Relaxed surfaces of TeHf7O16 (Pc)

Miller indices refer to the conventional cell with roughly a = 20.8 Å, b = 5.2 Å, c = 5.3 Å, beta = 99.2°. A slab's termination, or an adsorbate's site, needn't be the most stable one. Unless it was free, the lattice is the bulk crystal's, which may come from another functional.

A (102) slab (56 Hf, 128 O and 8 Te atoms), relaxed in r2SCAN with the first 84 atoms held:
192
Lattice="5.2112 0 0 0 42.3756 0 0 0 26.5649" pbc="T T F"
O 0.676 1.451 11.124
O 5.172 9.522 11.112
O 4.535 22.639 11.124
O 0.039 30.71 11.112
Hf 1.093 16.272 11.35
Hf 4.118 37.459 11.35
O 2.642 4.958 11.358
O 2.19 12.85 11.427
O 2.569 26.146 11.358
O 3.021 34.037 11.427
Hf 3.718 19.179 11.469
Hf 1.493 40.367 11.469
O 5.163 4.445 11.68
O 0.048 25.633 11.68
Hf 1.08 11.2 11.907
Hf 4.131 32.388 11.907
O 2.177 7.803 11.992
Hf 3.689 14.115 12.02
O 4.851 17.548 11.99
O 3.034 28.99 11.992
Hf 1.522 35.303 12.02
O 0.361 38.736 11.99
O 2.653 20.856 12.336
O 2.558 42.043 12.336
O 2.18 2.812 12.523
Hf 1.078 6.141 12.464
O 4.791 12.441 12.508
O 3.032 24 12.523
Hf 4.133 27.329 12.464
O 0.42 33.629 12.508
Hf 3.686 9.057 12.58
O 5.18 20.412 12.638
Hf 1.526 30.245 12.58
O 0.031 41.6 12.638
O 2.567 15.759 12.819
O 2.644 36.947 12.819
Te 1.157 0.953 12.969
Te 4.054 22.141 12.969
Hf 3.668 4.019 13.147
O 4.782 7.372 13.061
O 0.033 15.321 13.129
Hf 1.543 25.207 13.147
O 0.43 28.559 13.061
O 5.178 36.509 13.129
O 2.563 10.708 13.382
O 2.94 18.585 13.378
O 2.648 31.896 13.382
O 2.271 39.772 13.378
O 4.535 2.175 13.693
O 0.039 10.246 13.681
O 0.676 23.363 13.693
O 5.172 31.433 13.681
O 2.569 5.682 13.927
Hf 4.118 16.995 13.919
O 2.642 26.87 13.927
Hf 1.093 38.183 13.919
O 3.021 13.573 13.996
Hf 1.493 19.903 14.038
O 2.19 34.761 13.996
Hf 3.718 41.091 14.038
O 0.048 5.169 14.249
O 5.163 26.357 14.249
Hf 4.131 11.924 14.476
Hf 1.08 33.112 14.476
O 3.034 8.526 14.561
Hf 1.522 14.839 14.59
O 0.361 18.272 14.559
O 2.177 29.714 14.561
Hf 3.689 36.027 14.59
O 4.851 39.46 14.559
O 2.653 0.392 14.905
O 2.558 21.579 14.905
Hf 4.133 6.865 15.033
Hf 1.078 28.053 15.033
O 3.032 3.536 15.092
Hf 1.526 9.781 15.149
O 0.42 13.165 15.077
O 2.18 24.724 15.092
Hf 3.686 30.968 15.149
O 4.791 34.353 15.077
O 0.031 21.136 15.207
O 5.18 42.324 15.207
O 2.644 16.483 15.388
O 2.567 37.671 15.388
O 1.153 19.614 7.714
O 4.058 40.802 7.714
O 3.262 16.818 7.943
O 1.949 38.006 7.943
O 0.434 14.121 8.066
O 4.777 35.309 8.066
O 0.296 9.164 8.604
O 4.916 30.351 8.604
O 3.062 12 8.687
O 2.149 33.188 8.687
Hf 4.404 15.391 8.846
Hf 2.002 18.015 8.766
Hf 0.807 36.579 8.846
Hf 3.209 39.203 8.766
O 0.402 4.276 9.119
O 4.809 25.464 9.119
Te 1.041 20.787 9.198
Te 4.171 41.975 9.198
O 2.919 6.951 9.254
O 0.54 16.782 9.324
O 2.292 28.139 9.254
O 4.672 37.97 9.324
O 3.082 3.442 9.423
Hf 4.254 10.417 9.417
Hf 1.671 13.168 9.368
O 2.13 24.629 9.423
Hf 0.957 31.605 9.417
Hf 3.54 34.356 9.368
O 2.71 19.962 9.67
O 2.501 41.15 9.67
Hf 4.026 5.219 9.817
Hf 1.186 26.407 9.817
Hf 1.487 8.105 9.931
Hf 3.724 29.293 9.931
O 0.366 11.782 9.99
O 4.845 32.97 9.99
O 2.765 14.873 10.074
O 0.066 19.475 10.085
O 2.446 36.06 10.074
O 5.146 40.663 10.085
Hf 1.461 3.354 10.481
Hf 3.75 24.542 10.481
O 0.292 6.683 10.574
O 4.919 27.871 10.574
O 2.654 9.933 10.711
O 0.014 14.673 10.673
O 2.488 17.668 10.71
O 2.557 31.121 10.711
O 5.197 35.861 10.673
O 2.723 38.856 10.71
Te 3.953 1.701 15.484
Te 1.258 22.889 15.484
Hf 1.501 4.745 15.644
Hf 3.71 25.932 15.644
O 0.377 8.155 15.679
O 4.834 29.342 15.679
O 0.01 16.069 15.849
O 5.201 37.257 15.849
O 2.676 11.361 15.891
O 2.535 32.548 15.891
O 2.391 19.295 16.021
O 2.82 40.483 16.021
O 0.403 3.094 16.425
O 2.596 6.294 16.419
O 5.191 11.032 16.419
O 4.808 24.282 16.425
O 2.615 27.481 16.419
O 0.02 32.22 16.419
O 2.314 14.186 16.504
O 2.898 35.374 16.504
Hf 1.277 17.719 16.569
Hf 4.009 20.392 16.555
Hf 3.934 38.907 16.569
Hf 1.202 41.58 16.555
O 5.103 6.037 16.957
O 0.109 27.225 16.957
O 2.254 9.146 17.095
Hf 1.101 12.71 17.113
Hf 3.688 15.44 17.097
O 2.957 30.333 17.095
Hf 4.11 33.898 17.113
Hf 1.523 36.628 17.097
O 5.074 18.926 17.323
O 0.137 40.114 17.323
Hf 3.59 10.458 17.644
Hf 1.622 31.645 17.644
O 1.235 0.821 17.667
O 2.165 4.105 17.689
Hf 0.971 7.742 17.685
O 3.976 22.009 17.667
O 3.046 25.293 17.689
Hf 4.24 28.93 17.685
O 4.897 13.928 17.808
O 0.314 35.115 17.808
O 2.463 16.765 17.917
O 2.748 37.953 17.917
Hf 3.469 5.531 18.159
Hf 1.742 26.718 18.159
Te 0.84 2.781 18.305
Te 4.371 23.969 18.305
O 4.786 8.924 18.397
O 2.332 11.757 18.432
O 0.425 30.112 18.397
O 2.879 32.945 18.432
O 4.642 4.006 18.883
O 0.569 25.194 18.883
O 2.216 6.771 18.992
O 2.995 27.959 18.992

A (111) slab (42 Hf, 96 O and 6 Te atoms), relaxed in r2SCAN with the first 60 atoms held:
144
Lattice="7.4601 0 0 1.4386 21.2241 0 0 0 27.03" pbc="T T F"
O 6.832 4.387 11.276
O 7.642 15.377 11.351
Hf 2.154 16.199 11.418
O 3.234 4.84 11.532
O 4.446 12.025 11.62
Hf 0.861 8.569 11.72
Hf 5.549 16.104 11.748
O 6.173 18.118 11.701
O 1.968 12.695 11.838
O 7.535 6.701 11.997
Hf 4.28 8.48 12.025
O 6.236 9.365 12.112
O 3.37 20.076 12.294
O 2.625 9.84 12.364
O 3.845 16.942 12.423
Hf 0.265 0.215 12.543
O 4.562 1.997 12.539
Hf 7.725 13.554 12.547
O 7.234 20.535 12.538
O 1.567 17.87 12.563
Hf 3.729 0.14 12.804
O 6.954 11.678 12.822
Hf 3.681 13.465 12.856
O 5.64 14.319 12.925
O 1.336 3.886 13.014
O 2.025 14.842 13.209
O 5.19 4.336 13.279
Hf 7.143 5.211 13.349
O 2.008 1.092 13.435
O 3.887 7.015 13.386
Te 7.011 18.647 13.405
O 6.35 16.594 13.629
Te 3.077 18.589 13.605
Hf 3.106 5.124 13.65
O 6.976 1.623 13.835
O 0.746 8.865 13.844
O 5.346 19.579 14.02
O 4.59 9.339 14.101
Hf 6.549 10.197 14.178
O 3.278 12.009 14.22
O 1.727 20.031 14.287
O 1.405 6.02 14.36
Hf 5.272 2.535 14.481
Hf 2.508 10.109 14.484
O 6.384 6.665 14.6
O 7.602 13.817 14.666
O 4.385 0.708 14.766
Hf 1.249 2.452 14.769
O 3.192 3.354 14.859
O 4.002 14.345 14.934
Hf 5.974 15.166 15.001
O 7.054 3.807 15.115
O 0.805 10.992 15.203
Hf 4.681 7.536 15.303
Hf 1.909 15.071 15.331
O 2.533 17.086 15.284
O 5.788 11.663 15.421
O 3.895 5.668 15.58
Hf 0.64 7.448 15.609
O 2.596 8.332 15.695
O 7.41 15.916 7.487
O 3.753 16.133 7.709
O 2.604 18.812 7.683
Hf 5.687 16.912 7.921
Hf 1.775 16.947 8.06
O 7.502 18.238 8.196
O 5.552 13.993 8.341
O 6.807 21.174 8.39
O 1.964 0.22 8.537
O 5.187 18.815 8.505
O 0.713 2.871 8.88
Hf 3.698 14.224 8.989
O 2.983 12.446 9.073
O 1.743 15.057 9.127
Hf 3.746 1.118 9.234
Hf 7.238 1.256 9.223
Hf 7.195 14.555 9.332
Te 3.164 19.618 9.302
O 4.94 5.012 9.463
Te 6.841 19.529 9.485
O 5.521 2.158 9.722
O 1.394 5.375 9.72
O 5.889 16.19 9.691
O 7.516 7.975 9.839
O 1.403 20.393 9.827
O 2.14 17.497 9.894
Hf 3.327 6.094 10.027
Hf 6.797 6.252 10.139
O 3.105 2.706 10.234
O 4.445 9.968 10.322
O 6.957 12.979 10.513
O 0.777 10.425 10.598
Hf 1.318 3.582 10.744
Hf 2.75 11.18 10.65
O 5.216 21.143 10.661
O 5.024 7.084 10.784
O 3.814 14.856 10.925
O 2.595 7.716 10.978
Hf 6.184 11.047 10.959
O 0.429 1.609 11.059
Hf 4.905 3.523 11.189
O 7.197 18.798 15.847
O 6.42 8.821 15.965
O 7.645 15.939 15.961
O 1.085 0.92 16.064
Hf 4.052 12.635 16.112
O 3.594 19.433 16.144
O 5.286 16.739 16.203
Hf 5.51 20.195 16.184
O 3.247 10.72 16.447
Hf 7.478 12.446 16.448
O 1.984 13.235 16.432
Hf 1.635 20.163 16.539
O 5.187 2.888 16.564
O 5.784 13.688 16.733
O 5.887 0.007 16.88
O 1.528 3.357 16.856
Hf 3.467 4.15 17.029
O 7.84 6.04 16.971
Te 3.273 17.362 17.118
O 2.713 15.552 17.207
O 4.515 7.788 17.328
Te 6.875 17.489 17.279
O 3.43 0.391 17.513
Hf 7.061 4.116 17.488
O 1.528 18.292 17.514
O 0.991 8.481 17.678
Hf 3.015 9.18 17.734
O 5.756 18.964 17.834
Hf 1.66 1.391 17.92
O 7.311 11.094 17.917
Hf 5.141 1.49 17.966
O 5.238 5.023 18.013
Hf 6.407 9.352 17.986
O 2.806 5.61 18.279
O 2.247 20.937 18.306
O 7.021 2.268 18.404
O 3.474 2.645 18.522
O 4.638 9.963 18.619
Hf 1.055 6.628 18.807
Hf 4.556 6.665 18.929
O 7.725 4.906 19.223
O 6.44 7.581 19.211
O 2.869 7.781 19.434
